Relaxed structures: Pnma Ru2Si(001) on I4/mmm ZrAl3(001)

3 cells of Ru2Si(001) on 4 of ZrAl3(001), with [010] along [010]; the film is strained by +1.2% and −0.2% in the plane and −0.3% along its normal. The learned potential PET-MAD placed the film on the substrate, for up to three pairs of terminations. DFT then relaxed up to 6 Å on each side of the interface, with the rest of the substrate held and the rest of the film rigid, and the same atoms of each slab alone.

The interface (48 Al, 48 Ru, 24 Si and 16 Zr atoms), relaxed in r2SCAN+rVV10:
136
Lattice="3.994 0 0 0 15.9759 0 0 0 43.2" pbc="T T F"
Al 1.994 1.998 6.588
Al 1.994 5.992 6.588
Al 1.994 9.986 6.588
Al 1.994 13.98 6.588
Zr 3.993 3.992 6.76
Zr 3.993 7.986 6.76
Zr 3.993 11.98 6.76
Zr 3.993 15.974 6.76
Al 1.998 0.001 8.715
Al 0 1.996 8.715
Al 1.998 3.995 8.715
Al 0 5.99 8.715
Al 1.998 7.989 8.715
Al 0 9.984 8.715
Al 1.998 11.983 8.715
Al 0 13.978 8.715
Zr 0.004 3.992 10.731
Zr 0.004 7.986 10.731
Zr 0.004 11.98 10.731
Zr 0.004 15.974 10.731
Al 2 1.995 10.9
Al 2 5.989 10.9
Al 2 9.983 10.9
Al 2 13.977 10.9
Al 1.997 0 12.99
Al 0 1.997 12.99
Al 1.997 3.994 12.99
Al 0 5.991 12.99
Al 1.997 7.988 12.99
Al 0 9.985 12.99
Al 1.997 11.982 12.99
Al 0 13.979 12.99
Al 0 0 15.131
Al 0 3.994 15.131
Al 0 7.988 15.131
Al 0 11.982 15.131
Zr 1.997 1.997 15.243
Zr 1.997 5.991 15.243
Zr 1.997 9.985 15.243
Zr 1.997 13.979 15.243
Al 0.001 13.951 17.236
Al 1.998 15.967 17.232
Al 0.001 1.997 17.266
Al 1.998 4.004 17.273
Al 0.001 6 17.314
Al 1.998 7.998 17.318
Al 0.001 9.979 17.312
Al 1.998 11.951 17.268
Zr 1.998 13.926 19.238
Zr 1.998 1.944 19.319
Al 0.001 3.964 19.346
Al 0.001 15.921 19.3
Zr 1.998 5.986 19.42
Al 0.001 8.013 19.424
Zr 1.998 10.038 19.428
Al 0.001 12.003 19.385
Al 1.999 15.766 21.179
Al 1.999 3.846 21.284
Al 1.999 8.05 21.412
Al 0.002 10.262 21.629
Al 1.999 12.229 21.643
Al 0.002 14.029 21.618
Al 0.003 5.886 21.663
Al 0.002 1.603 21.754
Ru 2 10.155 22.947
Ru 2 5.552 23.01
Ru 2.001 0.417 23.413
Ru 0.003 12.386 23.519
Si 2.001 3.157 23.689
Si 2 13.961 23.665
Si 2.001 7.991 23.788
Ru 0.004 1.708 24.272
Ru 0.004 6.924 24.411
Ru 0.003 9.601 24.717
Ru 0.004 4.284 24.796
Ru 0.004 14.925 24.811
Si 2.001 10.757 25.503
Si 2.001 5.442 25.626
Si 2 0.024 25.819
Ru 2.001 13.13 25.845
Ru 2.001 2.506 25.94
Ru 2.001 7.914 26.069
Ru 0.003 0.829 26.917
Ru 0.004 6.143 26.864
Ru 0.004 11.321 26.886
Si 0.004 3.281 27.096
Si 0.004 8.686 27.112
Si 0.004 13.783 27.067
Ru 2.001 4.405 27.946
Ru 2.001 9.76 27.993
Ru 2.001 14.992 27.968
Ru 2 1.724 28.529
Ru 2 7.049 28.529
Ru 2 12.375 28.529
Si 0.002 0.533 29.342
Si 0.002 5.858 29.342
Si 0.002 11.183 29.342
Ru 0.004 3.417 29.602
Ru 0.004 8.743 29.602
Ru 0.004 14.068 29.602
Ru 1.998 5.157 30.558
Ru 1.998 10.482 30.558
Ru 1.998 15.808 30.558
Si 2.002 2.717 30.813
Si 2.002 8.042 30.813
Si 2.002 13.367 30.813
Ru 0.003 1.521 31.628
Ru 0.003 6.846 31.628
Ru 0.003 12.172 31.628
Ru 0.003 4.19 32.175
Ru 0.003 9.515 32.175
Ru 0.003 14.841 32.175
Si 2.001 0.028 33.037
Si 2.001 5.354 33.037
Si 2.001 10.679 33.037
Ru 1.998 2.492 33.325
Ru 1.998 7.817 33.325
Ru 1.998 13.142 33.325
Ru 0.003 0.728 34.202
Ru 0.003 6.053 34.202
Ru 0.003 11.378 34.202
Si 0.001 3.241 34.385
Si 0.001 8.567 34.385
Si 0.001 13.892 34.385
Ru 1.998 4.418 35.377
Ru 1.998 9.743 35.377
Ru 1.998 15.068 35.377
Ru 2.002 1.685 35.88
Ru 2.002 7.011 35.88
Ru 2.002 12.336 35.88
Si 0 0.032 36.53
Si 0 5.357 36.53
Si 0 10.683 36.53
Ru 0.003 2.878 36.655
Ru 0.003 8.203 36.655
Ru 0.003 13.528 36.655

The strained slab of Pnma Ru2Si(001) alone (48 Ru and 24 Si atoms), relaxed in r2SCAN+rVV10:
72
Lattice="3.994 0 0 0 15.9759 0 0 0 26.88" pbc="T T F"
Ru 2.005 0.364 6.836
Ru 2.005 5.69 6.836
Ru 2.005 11.015 6.835
Si 2.005 3.193 6.976
Si 2.004 8.518 6.976
Si 2.005 13.844 6.977
Ru 0.008 1.647 7.672
Ru 0.008 6.973 7.671
Ru 0.008 12.298 7.672
Ru 0.007 4.195 8.133
Ru 0.007 9.52 8.132
Ru 0.008 14.845 8.134
Si 2.005 5.323 9.122
Si 2.005 10.647 9.121
Si 2.005 15.974 9.122
Ru 2.005 2.51 9.3
Ru 2.005 7.835 9.3
Ru 2.005 13.159 9.3
Ru 0.008 0.778 10.182
Ru 0.008 6.103 10.181
Ru 0.008 11.427 10.181
Si 0.008 3.241 10.469
Si 0.008 8.567 10.469
Si 0.008 13.891 10.47
Ru 2.005 4.372 11.341
Ru 2.005 9.697 11.342
Ru 2.005 15.022 11.341
Ru 2.004 1.713 11.888
Ru 2.004 7.038 11.888
Ru 2.004 12.363 11.888
Si 0.006 0.521 12.702
Si 0.006 5.847 12.702
Si 0.006 11.172 12.702
Ru 0.009 3.406 12.961
Ru 0.009 8.731 12.961
Ru 0.009 14.057 12.961
Ru 2.002 5.146 13.918
Ru 2.002 10.471 13.918
Ru 2.002 15.796 13.918
Si 2.006 2.705 14.172
Si 2.006 8.03 14.172
Si 2.006 13.356 14.172
Ru 0.007 1.51 14.988
Ru 0.007 6.835 14.988
Ru 0.007 12.16 14.988
Ru 0.007 4.178 15.534
Ru 0.007 9.504 15.534
Ru 0.007 14.829 15.534
Si 2.006 0.017 16.396
Si 2.006 5.342 16.396
Si 2.006 10.668 16.396
Ru 2.003 2.48 16.684
Ru 2.003 7.805 16.684
Ru 2.003 13.131 16.684
Ru 0.007 0.716 17.562
Ru 0.007 6.041 17.562
Ru 0.007 11.367 17.562
Si 0.005 3.23 17.744
Si 0.005 8.555 17.744
Si 0.005 13.88 17.744
Ru 2.003 4.406 18.737
Ru 2.003 9.731 18.737
Ru 2.003 15.057 18.737
Ru 2.007 1.674 19.24
Ru 2.007 6.999 19.24
Ru 2.007 12.325 19.24
Si 0.005 0.021 19.889
Si 0.005 5.346 19.889
Si 0.005 10.671 19.889
Ru 0.008 2.866 20.015
Ru 0.008 8.191 20.015
Ru 0.008 13.517 20.015

The interface (48 Al, 48 Ru, 24 Si and 16 Zr atoms), relaxed in r2SCAN+rVV10:
136
Lattice="3.994 0 0 0 15.9759 0 0 0 43.2" pbc="T T F"
Al 1.994 -0.001 6.543
Al 3.988 1.996 6.542
Al 1.994 3.993 6.543
Al 3.988 5.99 6.542
Al 1.994 7.987 6.543
Al 3.988 9.984 6.542
Al 1.994 11.981 6.543
Al 3.988 13.978 6.542
Al 3.989 0 8.647
Al 3.989 3.994 8.647
Al 3.989 7.988 8.647
Al 3.989 11.982 8.647
Zr 1.993 1.996 8.742
Zr 1.993 5.99 8.742
Zr 1.993 9.984 8.742
Zr 1.993 13.978 8.742
Al 1.994 0 10.776
Al 3.991 1.996 10.777
Al 1.994 3.994 10.776
Al 3.991 5.99 10.777
Al 1.994 7.988 10.776
Al 3.991 9.985 10.777
Al 1.994 11.982 10.776
Al 3.991 13.978 10.777
Zr 1.997 1.997 12.795
Zr 1.997 5.991 12.795
Zr 1.997 9.985 12.795
Zr 1.997 13.979 12.795
Al 0 0 12.907
Al 0 3.994 12.907
Al 0 7.988 12.907
Al 0 11.982 12.907
Al 1.997 0 15.048
Al 0 1.997 15.048
Al 1.997 3.994 15.048
Al 0 5.991 15.048
Al 1.997 7.988 15.048
Al 0 9.985 15.048
Al 1.997 11.982 15.048
Al 0 13.979 15.048
Al 1.997 2.024 17.155
Al 1.997 6.006 17.185
Al 1.997 9.971 17.189
Al 1.997 13.988 17.151
Zr 0 0.016 17.275
Zr 0 4.027 17.31
Zr 0 7.978 17.312
Zr 0 11.983 17.25
Al 0.001 2.006 19.343
Al 1.998 4.071 19.334
Al 0.001 9.995 19.34
Al 1.998 11.982 19.317
Al 0.001 13.963 19.316
Al 1.998 15.974 19.325
Al 1.998 7.945 19.442
Al 0.001 6.052 19.462
Al 1.998 10.007 21.065
Al 1.998 13.954 21.096
Al 1.998 2.067 21.175
Zr 0.001 4.033 21.468
Zr 0.001 15.933 21.627
Al 1.998 5.944 21.749
Zr 0.001 11.967 21.726
Zr 0.001 8.071 21.799
Ru 1.998 3.722 23.223
Ru 1.998 14.671 23.349
Ru 1.998 9.833 23.419
Si 1.998 1.27 23.532
Si 1.998 7.409 23.735
Si 1.998 12.366 23.714
Ru 0.001 5.686 23.935
Ru 0.001 0.296 24.403
Ru 0.001 11.04 24.381
Ru 0.001 2.949 24.803
Ru 0.001 8.323 24.837
Ru 0.001 13.62 24.944
Si 1.998 4.139 25.69
Si 1.998 14.814 25.805
Ru 1.998 6.555 25.92
Si 1.998 9.365 25.856
Ru 1.998 1.296 26.009
Ru 1.998 11.841 26.015
Ru 0.001 4.769 26.862
Ru 0.001 10.156 26.961
Ru 0.001 15.512 26.967
Si 0.001 7.208 27.148
Si 0.001 2.018 27.168
Si 0.001 12.597 27.192
Ru 1.999 3.124 28.022
Ru 1.999 8.393 28.032
Ru 1.999 13.754 28.018
Ru 1.997 0.447 28.577
Ru 1.997 5.772 28.577
Ru 1.997 11.098 28.577
Si 3.994 4.581 29.391
Si 3.994 9.906 29.391
Si 3.994 15.232 29.391
Ru 0.002 2.14 29.65
Ru 0.002 7.466 29.65
Ru 0.002 12.791 29.65
Ru 1.996 3.88 30.607
Ru 1.996 9.205 30.607
Ru 1.996 14.531 30.607
Si 2 1.439 30.861
Si 2 6.765 30.861
Si 2 12.09 30.861
Ru 0.001 0.244 31.677
Ru 0.001 5.569 31.677
Ru 0.001 10.895 31.677
Ru 0.001 2.913 32.223
Ru 0.001 8.238 32.223
Ru 0.001 13.563 32.223
Si 1.999 4.077 33.085
Si 1.999 9.402 33.085
Si 1.999 14.727 33.085
Ru 1.996 1.214 33.373
Ru 1.996 6.54 33.373
Ru 1.996 11.865 33.373
Ru 0.001 4.776 34.251
Ru 0.001 10.101 34.251
Ru 0.001 15.426 34.251
Si 3.993 1.964 34.433
Si 3.993 7.289 34.433
Si 3.993 12.615 34.433
Ru 1.996 3.14 35.425
Ru 1.996 8.466 35.425
Ru 1.996 13.791 35.425
Ru 2 0.408 35.929
Ru 2 5.734 35.929
Ru 2 11.059 35.929
Si 3.992 4.08 36.578
Si 3.992 9.406 36.578
Si 3.992 14.731 36.578
Ru 0.001 1.601 36.704
Ru 0.001 6.926 36.704
Ru 0.001 12.251 36.704
